Relaxed structures from a DFT study of Co on Ti's site in TiN (Fm-3m)

They can include metastable forms and reference structures, such as a clean host or a free molecule. Learned potentials proposed many of the starting structures, and made any amorphous part.

A periodic cell (CoN64Ti63, net moment 2.6 μB), relaxed in PBEsol:
128
Lattice="0 8.4076 8.4076 8.4076 0 8.4076 8.4076 8.4076 0" pbc="T T T"
N 2.099 2.102 2.1
N 4.202 4.205 2.1
N 6.304 6.308 2.101
Ti 6.335 8.409 2.091
N 8.406 8.409 2.133
Ti 10.476 8.409 2.091
N 4.202 2.102 4.203
Ti 0 4.206 4.205
N 2.098 4.205 4.203
Ti 4.199 4.205 4.204
N 6.305 4.205 4.203
Ti 8.407 4.206 4.205
N 4.202 6.308 4.203
Ti 6.3 6.319 4.201
N 8.405 6.311 4.196
Ti 10.511 6.319 4.2
N 6.307 8.409 4.194
N 10.504 8.409 4.193
Ti 12.607 8.409 4.205
Ti 6.299 10.499 4.2
N 8.405 10.506 4.196
Ti 10.511 10.499 4.201
Ti 8.408 8.408 4.256
N 6.304 2.103 6.306
Ti 8.404 2.092 6.336
N 4.202 4.205 6.306
Ti 6.317 4.203 6.302
N 8.405 4.195 6.309
Ti 10.494 4.203 6.302
N 2.099 6.307 6.305
Ti 4.202 6.306 6.319
N 6.303 6.306 6.304
Ti 8.404 6.291 6.307
N 10.509 6.306 6.304
Ti 12.612 6.306 6.319
N 4.195 8.409 6.31
Ti 6.306 8.409 6.287
N 8.406 8.409 6.32
Ti 10.505 8.41 6.286
N 12.616 8.409 6.31
Ti 4.202 10.512 6.319
N 6.303 10.512 6.304
Ti 8.404 10.528 6.308
N 10.508 10.512 6.304
Ti 12.612 10.512 6.319
Ti 6.317 12.613 6.302
N 8.405 12.622 6.309
Ti 10.494 12.613 6.301
Ti 8.404 14.725 6.335
N 8.406 2.135 8.407
Ti 4.2 4.206 8.406
N 6.308 4.198 8.407
N 10.503 4.198 8.407
Ti 12.608 4.206 8.406
Ti 8.407 4.257 8.406
Ti 2.09 6.336 8.408
N 4.192 6.311 8.407
Ti 6.285 6.307 8.408
N 8.406 6.322 8.408
Ti 10.526 6.307 8.408
N 12.619 6.311 8.407
Ti 14.721 6.336 8.408
N 2.13 8.409 8.407
Ti 4.251 8.409 8.405
N 6.318 8.409 8.408
Ti 8.406 8.408 8.405
N 10.493 8.409 8.408
Ti 12.558 8.409 8.405
N 14.68 8.409 8.407
Co 16.812 8.415 8.414
Ti 2.09 10.482 8.408
N 4.192 10.507 8.407
Ti 6.286 10.511 8.408
N 8.406 10.496 8.408
Ti 10.525 10.512 8.408
N 12.619 10.507 8.407
Ti 14.721 10.482 8.408
N 6.308 12.62 8.407
Ti 8.407 12.562 8.405
N 10.503 12.621 8.407
N 8.405 14.686 8.407
Ti 8.404 2.092 10.477
Ti 6.317 4.203 10.512
N 8.405 4.196 10.505
Ti 10.494 4.204 10.513
Ti 4.202 6.306 10.495
N 6.303 6.306 10.51
Ti 8.404 6.292 10.508
N 10.508 6.306 10.51
Ti 12.612 6.306 10.496
N 4.195 8.409 10.504
Ti 6.307 8.409 10.528
N 8.406 8.41 10.494
Ti 10.505 8.409 10.53
N 12.616 8.409 10.504
Ti 4.202 10.512 10.495
N 6.302 10.512 10.51
Ti 8.404 10.528 10.507
N 10.508 10.512 10.51
Ti 12.612 10.513 10.495
N 14.712 10.51 10.508
Ti 6.317 12.614 10.512
N 8.405 12.623 10.505
Ti 10.494 12.614 10.513
N 12.609 12.613 10.508
Ti 8.404 14.726 10.478
N 10.507 14.716 10.508
Ti 6.299 6.319 12.611
N 8.405 6.312 12.618
Ti 10.512 6.319 12.611
N 6.307 8.409 12.62
Ti 8.407 8.408 12.561
N 10.503 8.409 12.621
Ti 12.607 8.409 12.612
Ti 6.299 10.499 12.611
N 8.405 10.506 12.618
Ti 10.512 10.5 12.611
N 12.609 10.51 12.611
N 10.506 12.613 12.611
Ti 12.607 12.613 12.612
N 14.712 12.613 12.611
N 12.609 14.716 12.611
Ti 6.335 8.41 14.722
N 8.406 8.409 14.685
Ti 10.477 8.41 14.721
N 10.507 10.51 14.713
N 12.609 12.613 14.714
N 14.712 14.715 14.713

A periodic cell (CoN64Ti63, net moment 2.4 μB), relaxed in PBEsol:
128
Lattice="0 8.4076 8.4076 8.4076 0 8.4076 8.4076 8.4076 0" pbc="T T T"
Co 0 0 0
Ti 2.083 2.083 0
Ti 4.204 4.204 0
Ti 6.324 6.324 0
Ti 2.083 0 2.083
Ti 0 2.083 2.083
N 2.101 2.101 2.101
N 4.204 4.204 2.1
N 6.307 6.307 2.101
Ti 8.408 6.324 2.083
Ti 6.324 8.408 2.083
N 8.408 8.408 2.132
Ti 4.204 0 4.204
N 4.204 2.1 4.204
Ti 0 4.204 4.204
N 2.1 4.204 4.204
Ti 4.204 4.204 4.204
N 6.307 4.204 4.204
Ti 8.408 4.204 4.204
N 4.204 6.307 4.204
Ti 6.31 6.31 4.202
N 8.408 6.309 4.196
Ti 10.505 6.31 4.202
Ti 4.204 8.408 4.204
N 6.309 8.408 4.196
N 10.506 8.408 4.196
Ti 6.31 10.505 4.202
N 8.408 10.506 4.196
Ti 10.505 10.505 4.202
Ti 8.408 8.408 4.252
Ti 6.324 0 6.324
N 6.307 2.101 6.307
Ti 8.408 2.083 6.324
N 4.204 4.204 6.307
Ti 6.31 4.202 6.31
N 8.408 4.196 6.309
Ti 10.505 4.202 6.31
Ti 0 6.324 6.324
N 2.101 6.307 6.307
Ti 4.202 6.31 6.31
N 6.305 6.305 6.305
Ti 8.408 6.299 6.299
N 10.511 6.305 6.305
Ti 12.613 6.31 6.31
Ti 2.083 8.408 6.324
N 4.196 8.408 6.309
Ti 6.299 8.408 6.299
N 8.408 8.408 6.319
Ti 10.516 8.408 6.299
N 12.619 8.408 6.309
Ti 4.202 10.505 6.31
N 6.305 10.511 6.305
Ti 8.408 10.516 6.299
N 10.511 10.511 6.305
Ti 12.613 10.505 6.31
Ti 6.31 12.613 6.31
N 8.408 12.619 6.309
Ti 10.505 12.613 6.31
Ti 6.324 2.083 8.408
N 8.408 2.132 8.408
Ti 4.204 4.204 8.408
N 6.309 4.196 8.408
N 10.506 4.196 8.408
Ti 8.408 4.252 8.408
Ti 2.083 6.324 8.408
N 4.196 6.309 8.408
Ti 6.299 6.299 8.408
N 8.408 6.319 8.408
Ti 10.516 6.299 8.408
N 12.619 6.309 8.408
N 2.132 8.408 8.408
Ti 4.252 8.408 8.408
N 6.319 8.408 8.408
Ti 8.408 8.408 8.408
N 10.497 8.408 8.408
Ti 12.564 8.408 8.408
N 14.684 8.408 8.408
N 4.196 10.506 8.408
Ti 6.299 10.516 8.408
N 8.408 10.497 8.408
Ti 10.516 10.516 8.408
N 12.619 10.506 8.408
N 6.309 12.619 8.408
Ti 8.408 12.564 8.408
N 10.506 12.619 8.408
N 8.408 14.684 8.408
Ti 6.31 4.202 10.505
N 8.408 4.196 10.506
Ti 10.505 4.202 10.505
Ti 4.202 6.31 10.505
N 6.305 6.305 10.511
Ti 8.408 6.299 10.516
N 10.511 6.305 10.511
Ti 12.613 6.31 10.505
N 4.196 8.408 10.506
Ti 6.299 8.408 10.516
N 8.408 8.408 10.497
Ti 10.516 8.408 10.516
N 12.619 8.408 10.506
Ti 4.202 10.505 10.505
N 6.305 10.511 10.511
Ti 8.408 10.516 10.516
N 10.511 10.511 10.511
Ti 12.613 10.505 10.505
N 14.714 10.509 10.509
Ti 6.31 12.613 10.505
N 8.408 12.619 10.506
Ti 10.505 12.613 10.505
N 12.611 12.611 10.508
N 10.509 14.714 10.509
Ti 6.31 6.31 12.613
N 8.408 6.309 12.619
Ti 10.505 6.31 12.613
N 6.309 8.408 12.619
Ti 8.408 8.408 12.564
N 10.506 8.408 12.619
Ti 6.31 10.505 12.613
N 8.408 10.506 12.619
Ti 10.505 10.505 12.613
N 12.611 10.508 12.611
N 10.508 12.611 12.611
Ti 12.611 12.611 12.611
N 14.715 12.611 12.611
N 12.611 14.715 12.611
N 8.408 8.408 14.684
N 10.509 10.509 14.714
N 12.611 12.611 14.715
N 14.714 14.714 14.714

A periodic cell (CoN64Ti63, net moment 2.5 μB), relaxed in r2SCAN:
128
Lattice="0 8.4638 8.4638 8.4638 0 8.4638 8.4638 8.4638 0" pbc="T T T"
Co 0 0 0
Ti 2.095 2.095 0
Ti 4.232 4.232 0
Ti 6.369 6.369 0
Ti 2.095 0 2.095
Ti 0 2.095 2.095
N 2.115 2.115 2.115
N 4.232 4.232 2.114
N 6.349 6.349 2.115
Ti 8.464 6.369 2.095
Ti 6.369 8.464 2.095
N 8.464 8.464 2.162
Ti 4.232 0 4.232
N 4.232 2.114 4.232
Ti 0 4.232 4.232
N 2.114 4.232 4.232
Ti 4.232 4.232 4.232
N 6.35 4.232 4.232
Ti 8.464 4.232 4.232
N 4.232 6.35 4.232
Ti 6.352 6.352 4.23
N 8.464 6.351 4.225
Ti 10.575 6.352 4.23
Ti 4.232 8.464 4.232
N 6.351 8.464 4.225
N 10.577 8.464 4.225
Ti 6.352 10.575 4.23
N 8.464 10.577 4.225
Ti 10.575 10.575 4.23
Ti 8.464 8.464 4.283
N 6.349 2.115 6.349
N 4.232 4.232 6.35
N 2.115 6.349 6.349
N 6.347 6.347 6.347
Ti 8.464 6.342 6.342
N 10.581 6.347 6.347
Ti 6.342 8.464 6.342
Ti 10.586 8.464 6.342
N 6.347 10.581 6.347
Ti 8.464 10.586 6.342
N 10.581 10.581 6.347
Ti 6.369 0 6.369
Ti 8.464 2.095 6.369
Ti 6.352 4.23 6.352
N 8.464 4.225 6.351
Ti 10.575 4.23 6.352
Ti 0 6.369 6.369
Ti 4.23 6.352 6.352
Ti 12.697 6.352 6.352
Ti 2.095 8.464 6.369
N 4.225 8.464 6.351
N 8.464 8.464 6.362
N 12.703 8.464 6.351
Ti 4.23 10.575 6.352
Ti 12.697 10.575 6.352
Ti 6.352 12.697 6.352
N 8.464 12.703 6.351
Ti 10.575 12.697 6.352
Ti 6.369 2.095 8.464
N 8.464 2.162 8.464
Ti 4.232 4.232 8.464
N 6.351 4.225 8.464
N 10.577 4.225 8.464
Ti 8.464 4.283 8.464
Ti 6.342 6.342 8.464
Ti 10.586 6.342 8.464
Ti 2.095 6.369 8.464
N 4.225 6.351 8.464
N 8.464 6.362 8.464
N 12.703 6.351 8.464
N 2.162 8.464 8.464
Ti 4.283 8.464 8.464
N 6.362 8.464 8.464
Ti 8.464 8.464 8.464
N 10.566 8.464 8.464
Ti 12.645 8.464 8.464
N 14.765 8.464 8.464
N 4.225 10.577 8.464
Ti 6.342 10.586 8.464
N 8.464 10.566 8.464
Ti 10.586 10.586 8.464
N 12.703 10.577 8.464
Ti 8.464 12.645 8.464
N 6.351 12.703 8.464
N 10.577 12.703 8.464
N 8.464 14.765 8.464
Ti 6.352 4.23 10.575
N 8.464 4.225 10.577
Ti 10.575 4.23 10.575
N 6.347 6.347 10.581
Ti 8.464 6.342 10.586
N 10.581 6.347 10.581
Ti 4.23 6.352 10.575
Ti 12.697 6.352 10.575
N 4.225 8.464 10.577
Ti 6.342 8.464 10.586
N 8.464 8.464 10.566
Ti 10.586 8.464 10.586
N 12.703 8.464 10.577
Ti 4.23 10.575 10.575
N 6.347 10.581 10.581
Ti 8.464 10.586 10.586
N 10.581 10.581 10.581
Ti 12.697 10.575 10.575
N 14.812 10.579 10.579
Ti 6.352 12.697 10.575
N 8.464 12.703 10.577
Ti 10.575 12.697 10.575
N 12.696 12.696 10.578
N 10.579 14.812 10.579
Ti 8.464 8.464 12.645
Ti 6.352 6.352 12.697
N 8.464 6.351 12.703
Ti 10.575 6.352 12.697
N 6.351 8.464 12.703
N 10.577 8.464 12.703
Ti 6.352 10.575 12.697
N 8.464 10.577 12.703
Ti 10.575 10.575 12.697
N 12.696 10.578 12.696
N 10.578 12.696 12.696
Ti 12.696 12.696 12.696
N 14.814 12.696 12.696
N 12.696 14.814 12.696
N 8.464 8.464 14.765
N 10.579 10.579 14.812
N 12.696 12.696 14.814
N 14.812 14.812 14.812

A periodic cell (CoN64Ti63, net moment 2.4 μB), relaxed in RPBE:
128
Lattice="0 8.5473 8.5473 8.5473 0 8.5473 8.5473 8.5473 0" pbc="T T T"
Co 0 0 0
Ti 2.116 2.116 0
Ti 4.274 4.274 0
Ti 6.431 6.431 0
Ti 2.116 0 2.116
Ti 0 2.116 2.116
N 2.136 2.136 2.136
N 4.274 4.274 2.135
N 6.411 6.411 2.136
Ti 8.547 6.431 2.116
Ti 6.431 8.547 2.116
N 8.547 8.547 2.18
Ti 4.274 0 4.274
N 4.274 2.135 4.274
Ti 0 4.274 4.274
N 2.135 4.274 4.274
Ti 4.274 4.274 4.274
N 6.412 4.274 4.274
Ti 8.547 4.274 4.274
N 4.274 6.412 4.274
Ti 6.415 6.415 4.272
N 8.547 6.414 4.267
Ti 10.679 6.415 4.272
Ti 4.274 8.547 4.274
N 6.414 8.547 4.267
Ti 8.547 8.547 4.328
N 10.681 8.547 4.267
Ti 6.415 10.679 4.272
N 8.547 10.681 4.267
Ti 10.679 10.679 4.272
Ti 6.431 0 6.431
N 6.411 2.136 6.411
Ti 8.547 2.116 6.431
N 4.274 4.274 6.412
Ti 6.415 4.272 6.415
N 8.547 4.267 6.414
Ti 10.679 4.272 6.415
Ti 0 6.431 6.431
N 2.136 6.411 6.411
Ti 4.272 6.415 6.415
N 6.409 6.409 6.409
Ti 8.547 6.403 6.403
N 10.685 6.409 6.409
Ti 12.822 6.415 6.415
Ti 2.116 8.547 6.431
N 4.267 8.547 6.414
Ti 6.403 8.547 6.403
N 8.547 8.547 6.424
Ti 10.691 8.547 6.403
N 12.828 8.547 6.414
Ti 4.272 10.679 6.415
N 6.409 10.685 6.409
Ti 8.547 10.691 6.403
N 10.685 10.685 6.409
Ti 12.822 10.679 6.415
Ti 6.415 12.822 6.415
N 8.547 12.828 6.414
Ti 10.679 12.822 6.415
Ti 6.431 2.116 8.547
N 8.547 2.18 8.547
Ti 4.274 4.274 8.547
N 6.414 4.267 8.547
Ti 8.547 4.328 8.547
N 10.681 4.267 8.547
Ti 2.116 6.431 8.547
N 4.267 6.414 8.547
Ti 6.403 6.403 8.547
N 8.547 6.424 8.547
Ti 10.691 6.403 8.547
N 12.828 6.414 8.547
N 2.18 8.547 8.547
Ti 4.328 8.547 8.547
N 6.424 8.547 8.547
Ti 8.547 8.547 8.547
N 10.67 8.547 8.547
Ti 12.767 8.547 8.547
N 14.915 8.547 8.547
N 4.267 10.681 8.547
Ti 6.403 10.691 8.547
N 8.547 10.67 8.547
Ti 10.691 10.691 8.547
N 12.828 10.681 8.547
N 6.414 12.828 8.547
Ti 8.547 12.767 8.547
N 10.681 12.828 8.547
N 8.547 14.915 8.547
Ti 6.415 4.272 10.679
N 8.547 4.267 10.681
Ti 10.679 4.272 10.679
Ti 4.272 6.415 10.679
N 6.409 6.409 10.685
Ti 8.547 6.403 10.691
N 10.685 6.409 10.685
Ti 12.822 6.415 10.679
N 4.267 8.547 10.681
Ti 6.403 8.547 10.691
N 8.547 8.547 10.67
Ti 10.691 8.547 10.691
N 12.828 8.547 10.681
Ti 4.272 10.679 10.679
N 6.409 10.685 10.685
Ti 8.547 10.691 10.691
N 10.685 10.685 10.685
Ti 12.822 10.679 10.679
N 14.959 10.683 10.683
Ti 6.415 12.822 10.679
N 8.547 12.828 10.681
Ti 10.679 12.822 10.679
N 12.821 12.821 10.682
N 10.683 14.959 10.683
Ti 6.415 6.415 12.822
N 8.547 6.414 12.828
Ti 10.679 6.415 12.822
N 6.414 8.547 12.828
Ti 8.547 8.547 12.767
N 10.681 8.547 12.828
Ti 6.415 10.679 12.822
N 8.547 10.681 12.828
Ti 10.679 10.679 12.822
N 12.821 10.682 12.821
N 10.682 12.821 12.821
Ti 12.821 12.821 12.821
N 14.96 12.821 12.821
N 12.821 14.96 12.821
N 8.547 8.547 14.915
N 10.683 10.683 14.959
N 12.821 12.821 14.96
N 14.959 14.959 14.959
